Relaxed surfaces of SiAsZr2Se2 (P-4m2)

Miller indices refer to the conventional cell with roughly a = 3.7 Å, c = 8.2 Å. A slab's termination, or an adsorbate's site, needn't be the most stable one. Unless it was free, the lattice is the bulk crystal's, which may come from another functional.

A (001) slab with CO added as an adsorbate (As8COSe16Si8Zr16), relaxed in r2SCAN with the first 24 atoms held:
50
Lattice="7.4166 0 0 0 7.4166 0 0 0 29.6229" pbc="T T F"
Se 0 1.854 6.152
Se 3.708 1.854 6.152
Se 0 5.562 6.152
Se 3.708 5.562 6.152
Zr 1.854 0 7.28
Zr 5.562 0 7.28
Zr 1.854 3.708 7.28
Zr 5.562 3.708 7.28
Si 0 0 9.361
Si 3.708 0 9.361
As 1.854 1.854 9.362
As 5.562 1.854 9.362
Si 0 3.708 9.361
Si 3.708 3.708 9.361
As 1.854 5.562 9.362
As 5.562 5.562 9.362
Zr 0 1.854 11.473
Zr 3.708 1.854 11.473
Zr 0 5.562 11.473
Zr 3.708 5.562 11.473
Se 1.854 0 12.5
Se 5.562 0 12.5
Se 1.854 3.708 12.5
Se 5.562 3.708 12.5
Se 3.707 1.854 14.659
Se 7.415 1.854 14.661
Se 3.707 5.562 14.667
Se 7.415 5.562 14.659
Zr 1.849 0.004 15.695
Zr 5.565 0.004 15.695
Zr 1.849 3.704 15.695
Zr 5.565 3.704 15.695
Si 3.707 0.007 17.79
Si 7.415 0.005 17.814
As 1.842 1.853 17.815
As 5.571 1.853 17.815
Si 3.707 3.699 17.79
Si 7.415 3.702 17.814
As 1.845 5.562 17.792
As 5.568 5.562 17.792
Zr 3.706 1.853 19.882
Zr 3.706 5.562 19.853
Zr 7.414 5.562 19.879
Zr 7.414 1.853 19.963
Se 1.893 3.745 21.013
Se 5.519 3.745 21.013
Se 1.893 7.378 21.013
Se 5.519 7.378 21.013
C 7.412 1.853 22.365
O 7.409 1.853 23.494

A (001) slab with CO added as an adsorbate (As8COSe16Si8Zr16), relaxed in r2SCAN with the first 24 atoms held:
50
Lattice="7.4166 0 0 0 7.4166 0 0 0 29.6229" pbc="T T F"
Se 0 1.854 6.152
Se 3.708 1.854 6.152
Se 0 5.562 6.152
Se 3.708 5.562 6.152
Zr 1.854 0 7.28
Zr 5.562 0 7.28
Zr 1.854 3.708 7.28
Zr 5.562 3.708 7.28
Si 0 0 9.361
Si 3.708 0 9.361
As 1.854 1.854 9.362
As 5.562 1.854 9.362
Si 0 3.708 9.361
Si 3.708 3.708 9.361
As 1.854 5.562 9.362
As 5.562 5.562 9.362
Zr 0 1.854 11.473
Zr 3.708 1.854 11.473
Zr 0 5.562 11.473
Zr 3.708 5.562 11.473
Se 1.854 0 12.5
Se 5.562 0 12.5
Se 1.854 3.708 12.5
Se 5.562 3.708 12.5
Se 0 1.854 14.662
Se 3.708 1.854 14.661
Se 0 5.563 14.662
Se 3.708 5.563 14.661
Zr 1.854 0 15.694
Zr 5.562 0 15.694
Zr 1.854 3.708 15.694
Zr 5.562 3.708 15.694
Si -0.001 0 17.802
Si 3.708 0 17.802
As 1.854 1.854 17.803
As 5.562 1.854 17.802
Si -0.001 3.708 17.802
Si 3.709 3.708 17.801
As 1.854 5.562 17.803
As 5.562 5.562 17.803
Zr 0 1.855 19.882
Zr 3.708 1.855 19.883
Zr -0.001 5.561 19.884
Zr 3.708 5.561 19.883
Se 1.854 0 21.011
Se 5.561 0 21.011
Se 1.853 3.708 21.013
Se 5.562 3.708 21.013
C 0 0.055 24.341
O 7.412 1.18 24.389
